Relaxed structures from a DFT study of these cases:
- tricarbonyl(1,3-cyclohexadiene)ruthenium adsorbed on a full inhibitor layer of 3-hexyne (bound by hexyne → C6H9* + ½ H2; 3.2 per nm²) on bare Ru(0001)
- the reaction Ru(chd)(CO)3 → Ru(chd)(CO)2* + CO* (Ru(chd)(CO)3 = tricarbonyl(1,3-cyclohexadiene)ruthenium) at a full inhibitor layer of 3-hexyne (bound by hexyne → C6H9* + ½ H2; 3.2 per nm²) on bare Ru(0001)
- the reaction Ru(chd)(CO)3 → C9H7O3Ru* + H* (by C-H scission; Ru(chd)(CO)3 = tricarbonyl(1,3-cyclohexadiene)ruthenium) at a full inhibitor layer of 3-hexyne (bound by hexyne → C6H9* + ½ H2; 3.2 per nm²) on bare Ru(0001)
- tricarbonyl(1,3-cyclohexadiene)ruthenium adsorbed on a full inhibitor layer of 3-hexyne (bound by hexyne → C6H9* + ½ H2; 3.2 per nm²), less one molecule per cell, on bare Ru(0001)
- the reaction Ru(chd)(CO)3 → Ru(chd)(CO)2* + CO* (Ru(chd)(CO)3 = tricarbonyl(1,3-cyclohexadiene)ruthenium) at a full inhibitor layer of 3-hexyne (bound by hexyne → C6H9* + ½ H2; 3.2 per nm²), less one molecule per cell, on bare Ru(0001)
- the reaction Ru(chd)(CO)3 → Ru(chd)(CO)3* (between the inhibitors; Ru(chd)(CO)3 = tricarbonyl(1,3-cyclohexadiene)ruthenium) at a full inhibitor layer of 3-hexyne (bound by hexyne → C6H9* + ½ H2; 3.2 per nm²), less one molecule per cell, on bare Ru(0001)
- the reaction Ru(chd)(CO)3 → C9H7O3Ru* + H* (by C-H scission; Ru(chd)(CO)3 = tricarbonyl(1,3-cyclohexadiene)ruthenium) at a full inhibitor layer of 3-hexyne (bound by hexyne → C6H9* + ½ H2; 3.2 per nm²), less one molecule per cell, on bare Ru(0001)

They can include metastable forms and reference structures, such as a clean host or a free molecule. Learned potentials proposed many of the starting structures, and made any amorphous part.

A slab (C39H53O3Ru101, net moment 1 μB), relaxed in r2SCAN+rVV10 with the first 50 atoms held:
196
Lattice="13.485 0 0 -6.7425 11.6784 0 0 0 30" pbc="T T F"
Ru 0 1.557 6
Ru 2.697 1.557 6
Ru 5.394 1.557 6
Ru 8.091 1.557 6
Ru 10.788 1.557 6
Ru -1.349 3.893 6
Ru 1.348 3.893 6
Ru 4.045 3.893 6
Ru 6.742 3.893 6
Ru 9.439 3.893 6
Ru -2.697 6.229 6
Ru 0 6.229 6
Ru 2.697 6.229 6
Ru 5.394 6.229 6
Ru 8.091 6.229 6
Ru -4.046 8.564 6
Ru -1.349 8.564 6
Ru 1.348 8.564 6
Ru 4.045 8.564 6
Ru 6.742 8.564 6
Ru -5.394 10.9 6
Ru -2.697 10.9 6
Ru 0 10.9 6
Ru 2.697 10.9 6
Ru 5.394 10.9 6
Ru 1.348 0.779 8.126
Ru 4.045 0.779 8.126
Ru 6.742 0.779 8.126
Ru 9.439 0.779 8.126
Ru 12.136 0.779 8.126
Ru 0 3.114 8.126
Ru 2.697 3.114 8.126
Ru 5.394 3.114 8.126
Ru 8.091 3.114 8.126
Ru 10.788 3.114 8.126
Ru -1.349 5.45 8.126
Ru 1.348 5.45 8.126
Ru 4.045 5.45 8.126
Ru 6.742 5.45 8.126
Ru 9.439 5.45 8.126
Ru -2.697 7.786 8.126
Ru 0 7.786 8.126
Ru 2.697 7.786 8.126
Ru 5.394 7.786 8.126
Ru 8.091 7.786 8.126
Ru -4.046 10.121 8.126
Ru -1.349 10.121 8.126
Ru 1.348 10.121 8.126
Ru 4.045 10.121 8.126
Ru 6.742 10.121 8.126
Ru 2.686 1.544 10.242
Ru -0.002 1.559 10.223
Ru 8.088 1.571 10.225
Ru 1.341 3.902 10.222
Ru 4.055 3.878 10.23
Ru 6.749 3.885 10.225
Ru 9.455 3.902 10.219
Ru -2.691 6.224 10.234
Ru -0.007 6.245 10.249
Ru 2.718 6.216 10.224
Ru -4.052 8.564 10.248
Ru -1.344 8.562 10.241
Ru 1.355 8.574 10.232
Ru 4.041 8.556 10.238
Ru 6.741 8.567 10.23
Ru 2.698 10.899 10.225
Ru 5.393 10.888 10.238
Ru 5.396 1.584 10.275
Ru 10.786 1.559 10.258
Ru -1.35 3.887 10.252
Ru 5.398 6.216 10.27
Ru 8.095 6.242 10.267
Ru -5.386 10.896 10.28
Ru -2.711 10.903 10.265
Ru -0.002 10.907 10.251
Ru 12.054 0.739 12.325
Ru 4.027 0.826 12.338
Ru 9.444 0.764 12.279
Ru 2.656 3.089 12.332
Ru 0.014 3.207 12.347
Ru 1.321 5.445 12.269
Ru 9.474 5.417 12.283
Ru -1.328 5.464 12.306
Ru 6.76 5.453 12.332
Ru 2.648 7.745 12.34
Ru 0.023 7.782 12.338
Ru 5.45 7.756 12.294
Ru 1.322 10.129 12.338
Ru 6.741 10.081 12.285
Ru -1.339 10.168 12.269
Ru 6.798 0.722 12.377
Ru 1.316 0.754 12.375
Ru 10.838 3.094 12.362
Ru 8.156 3.161 12.351
Ru 4.013 5.489 12.364
Ru 8.1 7.737 12.376
Ru -2.689 7.81 12.407
Ru 4.093 10.091 12.381
Ru -4.016 10.192 12.434
Ru 5.422 3.115 12.556
H -1.34 7.017 13.39
C -0.118 1.667 13.74
C 3.861 3.945 13.83
C 7.043 2.288 13.869
C 12.114 2.333 13.884
C 1.394 8.765 13.948
C 2.731 9.159 13.858
C 3.918 2.545 13.975
C 6.885 3.67 13.986
C -4.21 7.649 14.042
C -3.505 8.845 13.997
H 9.384 0.945 14.424
C 0.77 0.842 14.499
C 7.191 1.001 14.483
C 3.727 5.215 14.487
H 4.957 7.705 14.485
C 3.921 9.62 14.506
H -2.235 10.474 14.541
H 1.552 5.224 14.579
C -3.207 9.997 14.709
H 9.227 5.667 14.834
H 7.376 10.392 14.907
H 5.84 11.258 14.936
H 1.595 1.33 15.005
H 4.597 5.58 15.025
H 6.358 0.629 15.08
C 8.529 0.624 15.059
C 2.428 5.605 15.137
C 4.836 8.595 15.132
H 3.827 10.531 15.092
H -1.101 4.706 15.195
H 6.89 5.465 15.167
H 2.348 6.687 15.192
C 9.303 6.698 15.207
C 0.625 8.535 15.244
H -0.277 9.155 15.196
H 1.856 11.227 15.196
C 6.896 11.334 15.199
H 3.703 0.855 15.259
C 4.019 1.894 15.333
C 11.663 2.676 15.29
H 10.603 2.937 15.296
C 6.819 4.383 15.314
H 0.254 7.505 15.252
H 5.824 8.999 15.342
H 5.077 1.868 15.604
H -2.048 6.71 15.55
H 5.823 4.2 15.731
C -1 3.833 15.847
H 8.383 6.859 15.787
H 11.779 1.787 15.927
H 0.062 3.576 15.877
H 8.858 3.884 15.89
H 8.719 1.112 16.025
C -2.97 6.822 16.123
H 4.419 8.216 16.076
C -3.795 10.262 16.072
H 2.245 2.847 16.177
H 2.334 5.205 16.156
H -4.194 11.27 16.193
C 7.857 3.902 16.322
H -4.596 9.556 16.295
H -6.514 11.405 16.292
C 3.271 2.604 16.459
C 1.376 8.814 16.544
H -2.941 7.795 16.616
H 1.712 9.847 16.617
H 7.624 2.893 16.663
H 3.765 3.539 16.73
H 2.256 8.178 16.652
H -3.011 10.137 16.828
H -1.331 4.104 16.85
H -2.995 6.049 16.894
H 7.879 4.556 17.196
H 0.376 1.815 17.333
H 3.239 1.966 17.346
H 0.717 8.615 17.393
O 4.153 10.74 17.566
C 4.67 11.498 18.262
C 0.382 1.875 18.416
O 10.231 3.395 18.618
H 0.225 4.015 18.555
H -5.845 11.418 18.638
H 1.854 3.42 18.747
C 10.92 2.557 18.999
C 0.805 3.205 19.008
C 0.682 0.68 19.132
Ru 12.042 1.091 19.498
C 0.526 0.742 20.534
C 0.618 3.211 20.487
C 10.941 0.378 20.882
H 0.586 4.154 21.018
C 0.362 2.04 21.151
H -6.091 11.541 21.15
O 3.543 11.629 21.722
H 0.148 2.061 22.213

A slab (C33H44O3Ru101), relaxed in r2SCAN+rVV10 with the first 50 atoms held:
181
Lattice="13.485 0 0 -6.7425 11.6784 0 0 0 30" pbc="T T F"
Ru 0 1.557 6
Ru 2.697 1.557 6
Ru 5.394 1.557 6
Ru 8.091 1.557 6
Ru 10.788 1.557 6
Ru -1.349 3.893 6
Ru 1.348 3.893 6
Ru 4.045 3.893 6
Ru 6.742 3.893 6
Ru 9.439 3.893 6
Ru -2.697 6.229 6
Ru 0 6.229 6
Ru 2.697 6.229 6
Ru 5.394 6.229 6
Ru 8.091 6.229 6
Ru -4.046 8.564 6
Ru -1.349 8.564 6
Ru 1.348 8.564 6
Ru 4.045 8.564 6
Ru 6.742 8.564 6
Ru -5.394 10.9 6
Ru -2.697 10.9 6
Ru 0 10.9 6
Ru 2.697 10.9 6
Ru 5.394 10.9 6
Ru 1.348 0.779 8.126
Ru 4.045 0.779 8.126
Ru 6.742 0.779 8.126
Ru 9.439 0.779 8.126
Ru 12.136 0.779 8.126
Ru 0 3.114 8.126
Ru 2.697 3.114 8.126
Ru 5.394 3.114 8.126
Ru 8.091 3.114 8.126
Ru 10.788 3.114 8.126
Ru -1.349 5.45 8.126
Ru 1.348 5.45 8.126
Ru 4.045 5.45 8.126
Ru 6.742 5.45 8.126
Ru 9.439 5.45 8.126
Ru -2.697 7.786 8.126
Ru 0 7.786 8.126
Ru 2.697 7.786 8.126
Ru 5.394 7.786 8.126
Ru 8.091 7.786 8.126
Ru -4.046 10.121 8.126
Ru -1.349 10.121 8.126
Ru 1.348 10.121 8.126
Ru 4.045 10.121 8.126
Ru 6.742 10.121 8.126
Ru 10.789 1.555 10.231
Ru -1.354 3.89 10.238
Ru 1.344 3.896 10.238
Ru 4.044 3.88 10.223
Ru 6.751 3.901 10.236
Ru 9.436 3.905 10.226
Ru 2.708 6.208 10.24
Ru -4.046 8.561 10.216
Ru 1.354 8.564 10.233
Ru 4.033 8.559 10.241
Ru 6.734 8.57 10.245
Ru -2.706 10.892 10.238
Ru -0.003 10.914 10.246
Ru 5.39 10.896 10.243
Ru -0.012 1.547 10.254
Ru 2.689 1.56 10.257
Ru 5.392 1.559 10.26
Ru 8.097 1.564 10.25
Ru -2.693 6.235 10.256
Ru -0.001 6.243 10.255
Ru 5.381 6.222 10.254
Ru 8.101 6.241 10.263
Ru -1.335 8.576 10.251
Ru -5.384 10.891 10.255
Ru 2.697 10.915 10.254
Ru 1.355 0.745 12.299
Ru 6.806 0.773 12.299
Ru 8.063 3.147 12.286
Ru 10.736 3.196 12.334
Ru -1.314 5.464 12.293
Ru 1.324 5.452 12.275
Ru 6.757 5.453 12.29
Ru 5.424 7.769 12.294
Ru 6.721 10.141 12.288
Ru -1.339 10.182 12.284
Ru 12.141 0.733 12.397
Ru 4.055 0.832 12.365
Ru 9.43 0.82 12.364
Ru 0.009 3.14 12.382
Ru 2.618 3.068 12.366
Ru 5.499 3.068 12.357
Ru 4.052 5.454 12.381
Ru 9.444 5.505 12.372
Ru 2.679 7.715 12.352
Ru -2.601 7.751 12.361
Ru -0.014 7.793 12.365
Ru 8.009 7.767 12.358
Ru -4.03 10.142 12.376
Ru 4.073 10.092 12.398
Ru 1.306 10.178 12.361
C 12.129 2.257 13.831
C 4.087 3.764 13.753
C -4.026 8.453 13.754
C 2.651 9.244 13.805
C 10.815 1.741 13.873
C 4.07 2.342 13.89
C -4.051 7.031 13.901
C 1.37 8.647 13.86
C -0.376 3.023 14.534
C 4.105 4.984 14.512
C -3.943 9.678 14.503
C 3.761 9.745 14.547
H -1.549 4.823 14.744
H 4.867 7.889 14.744
H 1.993 5.074 14.894
H 5.072 5.241 14.947
H -2.96 9.875 14.936
H 7.439 9.956 14.879
H 0.448 2.461 14.972
H 3.595 10.694 15.045
H 9.28 0.787 15.055
H 7.4 5.579 15.146
H -0.172 7.727 15.064
H 3.829 0.686 15.244
H 6.268 1.258 15.185
C 10.094 1.511 15.193
C 0.677 8.408 15.194
H -0.507 10.221 15.155
C 4.159 1.729 15.274
C -0.803 4.245 15.308
H 9.861 5.47 15.32
C 9.371 6.446 15.301
C 4.646 8.801 15.319
H 9.589 2.452 15.445
C 2.934 5.355 15.38
C -5.083 10.159 15.36
H 0.038 4.908 15.518
H -5.009 11.24 15.505
H 2.911 6.429 15.565
H 5.594 9.274 15.58
H 7.395 7.244 15.736
C 5.576 1.802 15.836
C 7.931 6.294 15.785
C 0.198 9.713 15.822
H 3.464 2.264 15.936
H 5.923 2.837 15.895
H 1.383 7.905 15.864
H 11.669 0.26 16.021
H -3.556 7.107 15.977
H 1.034 10.397 15.989
C 11.015 1.079 16.331
H -1.264 3.979 16.27
H 4.164 8.484 16.254
H -5.08 9.681 16.35
H 2.987 4.848 16.355
H 0.846 0.99 16.609
H 11.657 1.901 16.648
H 5.622 1.361 16.834
H 7.904 5.925 16.813
H -0.299 9.526 16.776
H 10.432 0.749 17.194
H 1.327 3.424 17.153
C 0.703 1.383 17.608
C 0.967 2.738 17.911
O -2.831 10.763 17.876
C -3.386 11.675 18.296
H -6.418 11.169 18.543
C 0.371 0.559 18.732
O 4.723 3.435 18.818
C 3.863 2.68 18.885
Ru 2.381 1.477 19.017
C 0.858 3.078 19.299
H 11.866 0.957 19.399
H 1.209 4.067 19.58
C -0.596 1.08 19.773
H -1.197 3.169 19.878
C -0.316 2.555 20.098
H 12.962 0.465 20.672
C 2.513 1.039 20.87
H -0.114 2.684 21.163
O 2.509 0.792 21.988

A slab (C33H44O3Ru101), relaxed in r2SCAN+rVV10 with the first 50 atoms held:
181
Lattice="13.485 0 0 -6.7425 11.6784 0 0 0 30" pbc="T T F"
Ru 0 1.557 6
Ru 2.697 1.557 6
Ru 5.394 1.557 6
Ru 8.091 1.557 6
Ru 10.788 1.557 6
Ru -1.349 3.893 6
Ru 1.348 3.893 6
Ru 4.045 3.893 6
Ru 6.742 3.893 6
Ru 9.439 3.893 6
Ru -2.697 6.229 6
Ru 0 6.229 6
Ru 2.697 6.229 6
Ru 5.394 6.229 6
Ru 8.091 6.229 6
Ru -4.046 8.564 6
Ru -1.349 8.564 6
Ru 1.348 8.564 6
Ru 4.045 8.564 6
Ru 6.742 8.564 6
Ru -5.394 10.9 6
Ru -2.697 10.9 6
Ru 0 10.9 6
Ru 2.697 10.9 6
Ru 5.394 10.9 6
Ru 1.348 0.779 8.126
Ru 4.045 0.779 8.126
Ru 6.742 0.779 8.126
Ru 9.439 0.779 8.126
Ru 12.136 0.779 8.126
Ru 0 3.114 8.126
Ru 2.697 3.114 8.126
Ru 5.394 3.114 8.126
Ru 8.091 3.114 8.126
Ru 10.788 3.114 8.126
Ru -1.349 5.45 8.126
Ru 1.348 5.45 8.126
Ru 4.045 5.45 8.126
Ru 6.742 5.45 8.126
Ru 9.439 5.45 8.126
Ru -2.697 7.786 8.126
Ru 0 7.786 8.126
Ru 2.697 7.786 8.126
Ru 5.394 7.786 8.126
Ru 8.091 7.786 8.126
Ru -4.046 10.121 8.126
Ru -1.349 10.121 8.126
Ru 1.348 10.121 8.126
Ru 4.045 10.121 8.126
Ru 6.742 10.121 8.126
Ru 10.789 1.555 10.231
Ru -1.354 3.89 10.238
Ru 1.345 3.896 10.238
Ru 4.044 3.88 10.222
Ru 6.751 3.901 10.236
Ru 9.437 3.905 10.226
Ru 2.708 6.208 10.24
Ru -4.046 8.561 10.217
Ru 1.354 8.563 10.233
Ru 4.034 8.559 10.241
Ru 6.734 8.57 10.245
Ru -2.706 10.892 10.237
Ru -0.003 10.914 10.246
Ru 5.39 10.896 10.243
Ru -0.012 1.547 10.253
Ru 2.689 1.56 10.258
Ru 5.392 1.558 10.26
Ru 8.097 1.563 10.25
Ru -2.693 6.235 10.256
Ru -0.001 6.243 10.255
Ru 5.38 6.222 10.254
Ru 8.101 6.241 10.263
Ru -1.335 8.576 10.252
Ru -5.384 10.89 10.255
Ru 2.697 10.915 10.253
Ru 1.355 0.745 12.299
Ru 6.806 0.773 12.299
Ru 8.063 3.147 12.285
Ru 10.736 3.195 12.333
Ru -1.314 5.464 12.293
Ru 1.324 5.452 12.274
Ru 6.757 5.453 12.289
Ru 5.424 7.768 12.294
Ru 6.721 10.141 12.288
Ru -1.339 10.182 12.284
Ru 12.142 0.734 12.399
Ru 4.055 0.832 12.365
Ru 9.43 0.82 12.364
Ru 0.009 3.141 12.379
Ru 2.619 3.069 12.367
Ru 5.5 3.068 12.356
Ru 4.051 5.453 12.382
Ru 9.444 5.505 12.372
Ru 2.679 7.715 12.352
Ru -2.6 7.751 12.363
Ru -0.014 7.793 12.365
Ru 8.009 7.766 12.357
Ru -4.032 10.142 12.376
Ru 4.074 10.093 12.399
Ru 1.306 10.177 12.36
C 12.132 2.256 13.832
C 4.093 3.765 13.753
C -4.026 8.451 13.753
C 2.652 9.244 13.804
C 10.816 1.744 13.874
C 4.069 2.343 13.888
C -4.054 7.029 13.901
C 1.369 8.647 13.86
C -0.376 3.029 14.531
C 4.111 4.984 14.515
C -3.955 9.676 14.503
C 3.758 9.747 14.549
H -1.564 4.818 14.74
H 4.875 7.896 14.748
H 2.004 5.034 14.926
H 5.08 5.246 14.941
H -2.977 9.883 14.94
H 7.423 9.928 14.867
H 0.455 2.475 14.965
H 3.589 10.695 15.046
H 9.28 0.79 15.054
H 7.402 5.562 15.14
H -0.157 7.714 15.074
H -0.539 10.198 15.147
H 3.836 0.68 15.236
H 6.271 1.271 15.178
C 10.092 1.515 15.193
C 0.682 8.41 15.197
C 4.159 1.725 15.271
C -0.807 4.252 15.302
H 9.862 5.472 15.324
C 9.365 6.446 15.301
C 4.641 8.804 15.325
H 9.586 2.456 15.443
C 2.945 5.346 15.393
C -5.106 10.14 15.356
H 0.028 4.926 15.498
H -5.046 11.22 15.511
H 2.899 6.423 15.56
H 5.583 9.282 15.599
H 7.38 7.228 15.724
C 5.575 1.806 15.834
C 7.924 6.283 15.779
C 0.182 9.713 15.813
H 3.458 2.252 15.933
H 5.913 2.843 15.9
H 1.397 7.924 15.871
H 11.668 0.267 16.028
H -3.57 7.111 15.98
H 1.007 10.415 15.963
C 11.01 1.084 16.335
H -1.258 3.988 16.27
H 4.151 8.478 16.253
H -5.104 9.653 16.342
H 3.026 4.858 16.376
H 0.834 1.032 16.584
H 11.649 1.907 16.656
H 5.625 1.359 16.829
H 7.894 5.917 16.808
H -0.302 9.528 16.774
H 10.424 0.752 17.194
H 1.294 3.459 17.175
C 0.704 1.399 17.594
O -2.783 10.825 17.755
C 0.956 2.751 17.923
C 3.393 0.037 18.205
H -6.375 11.16 18.492
C 0.405 0.546 18.705
O 4.696 3.499 18.734
C 3.862 2.716 18.82
Ru 2.405 1.484 18.975
C 0.87 3.058 19.32
H 11.906 0.904 19.414
H 1.214 4.044 19.618
C -0.551 1.031 19.774
H -1.176 3.11 19.943
C -0.283 2.501 20.129
H 13.03 0.396 20.657
C 2.582 1.012 20.815
H -0.059 2.606 21.193
O 2.608 0.742 21.928

A slab (C33H44O3Ru101), relaxed in r2SCAN+rVV10 with the first 50 atoms held:
181
Lattice="13.485 0 0 -6.7425 11.6784 0 0 0 30" pbc="T T F"
Ru 0 1.557 6
Ru 2.697 1.557 6
Ru 5.394 1.557 6
Ru 8.091 1.557 6
Ru 10.788 1.557 6
Ru -1.349 3.893 6
Ru 1.348 3.893 6
Ru 4.045 3.893 6
Ru 6.742 3.893 6
Ru 9.439 3.893 6
Ru -2.697 6.229 6
Ru 0 6.229 6
Ru 2.697 6.229 6
Ru 5.394 6.229 6
Ru 8.091 6.229 6
Ru -4.046 8.564 6
Ru -1.349 8.564 6
Ru 1.348 8.564 6
Ru 4.045 8.564 6
Ru 6.742 8.564 6
Ru -5.394 10.9 6
Ru -2.697 10.9 6
Ru 0 10.9 6
Ru 2.697 10.9 6
Ru 5.394 10.9 6
Ru 1.348 0.779 8.126
Ru 4.045 0.779 8.126
Ru 6.742 0.779 8.126
Ru 9.439 0.779 8.126
Ru 12.136 0.779 8.126
Ru 0 3.114 8.126
Ru 2.697 3.114 8.126
Ru 5.394 3.114 8.126
Ru 8.091 3.114 8.126
Ru 10.788 3.114 8.126
Ru -1.349 5.45 8.126
Ru 1.348 5.45 8.126
Ru 4.045 5.45 8.126
Ru 6.742 5.45 8.126
Ru 9.439 5.45 8.126
Ru -2.697 7.786 8.126
Ru 0 7.786 8.126
Ru 2.697 7.786 8.126
Ru 5.394 7.786 8.126
Ru 8.091 7.786 8.126
Ru -4.046 10.121 8.126
Ru -1.349 10.121 8.126
Ru 1.348 10.121 8.126
Ru 4.045 10.121 8.126
Ru 6.742 10.121 8.126
Ru 2.693 1.543 10.237
Ru -0.005 1.564 10.232
Ru 8.096 1.553 10.238
Ru 10.789 1.551 10.236
Ru -1.351 3.905 10.238
Ru 1.331 3.906 10.226
Ru 4.059 3.887 10.222
Ru 6.73 3.879 10.222
Ru 9.459 3.906 10.238
Ru 2.71 6.221 10.247
Ru 5.373 6.211 10.229
Ru 8.126 6.234 10.199
Ru -4.041 8.558 10.249
Ru 1.35 8.565 10.245
Ru -5.414 10.912 10.22
Ru -2.684 10.907 10.207
Ru -0.013 10.912 10.242
Ru 2.704 10.909 10.246
Ru 5.394 10.885 10.239
Ru 5.39 1.586 10.289
Ru -2.695 6.247 10.26
Ru -0.016 6.251 10.252
Ru -1.358 8.555 10.281
Ru 4.042 8.56 10.27
Ru 6.746 8.551 10.257
Ru 1.357 0.748 12.273
Ru 6.806 0.746 12.337
Ru 4.021 0.827 12.347
Ru 9.479 0.8 12.327
Ru 2.606 3.051 12.31
Ru 10.776 3.107 12.324
Ru 8.111 3.172 12.318
Ru -1.301 5.459 12.336
Ru 1.318 5.452 12.275
Ru 6.797 5.514 12.293
Ru 2.689 7.735 12.348
Ru 5.394 7.734 12.328
Ru 8.087 7.861 12.328
Ru 6.728 10.124 12.294
Ru -4.024 10.196 12.302
Ru -1.342 10.173 12.269
Ru 1.303 10.169 12.34
Ru 12.135 0.743 12.367
Ru 0.006 3.155 12.376
Ru 3.994 5.435 12.365
Ru 9.402 5.41 12.401
Ru 0.043 7.797 12.371
Ru 4.089 10.086 12.398
Ru 5.482 3.099 12.574
Ru -2.64 7.856 12.608
C 3.846 3.7 13.815
C -2.705 6.157 13.754
C 2.575 9.42 13.787
C 10.942 1.762 13.919
C -1.18 2.084 13.888
C 3.938 2.288 13.927
C 6.976 2.466 13.929
C 1.385 8.65 13.871
C -5.096 9.074 13.963
C -3.712 9.149 14.001
C 6.445 6.124 14.139
O 6.984 1.36 14.509
C 3.692 4.959 14.473
H 1.522 5.15 14.456
O 5.886 7.134 14.53
H -1.731 9.669 14.529
C -0.164 2.77 14.583
Ru 7.392 4.459 14.605
C 3.625 9.876 14.612
H 6.482 9.876 14.584
H 0.751 2.206 14.744
C -2.547 8.965 14.728
H 3.594 10.929 14.843
O -2.495 5.886 14.909
H 4.557 5.28 15.04
C 7.47 9.622 15.02
H 3.627 0.494 15.055
H 9.336 0.86 15.058
C 2.393 5.338 15.114
H -5.32 11.658 15.097
C 3.969 1.518 15.234
C 10.214 1.495 15.216
H -0.187 7.952 15.159
C 0.749 8.507 15.245
H -0.049 10.538 15.296
H -0.209 4.792 15.417
H 2.397 6.395 15.367
H 5.023 1.416 15.509
H 9.794 2.46 15.498
H 4.064 7.962 15.512
C -0.513 3.774 15.655
H 8.829 6.557 15.747
H 7.243 8.793 15.7
H -1.591 3.815 15.803
C 4.098 9.021 15.754
C -5.477 10.82 15.785
H 1.405 7.898 15.874
C 0.532 9.857 15.925
H 11.731 0.139 15.998
H 2.19 4.762 16.026
H 2.115 2.211 16.146
H 9.778 4.294 16.139
C 8.168 5.798 16.145
C -2.556 8.426 16.132
H 5.111 9.26 16.075
H 1.486 10.352 16.116
C 11.094 0.956 16.344
C 8.727 4.492 16.292
H -1.799 7.666 16.319
H -4.521 10.592 16.262
C 3.175 2.127 16.385
H -3.523 7.991 16.379
H 7.998 2.434 16.522
H 5.64 3.183 16.454
C 7.752 3.488 16.518
C 6.403 3.951 16.511
H 3.538 3.125 16.637
H -0.038 3.495 16.602
H 3.442 9.204 16.617
H -6.181 11.14 16.557
H 11.75 1.732 16.736
H 6.681 7.197 16.814
H -2.375 9.261 16.817
H 5.071 5.578 16.945
H 0.018 9.727 16.879
C 7.122 6.255 17.138
H 10.477 0.585 17.165
H 3.268 1.499 17.274
C 6.033 5.188 17.292
H 7.621 6.452 18.094
H 5.885 4.917 18.345
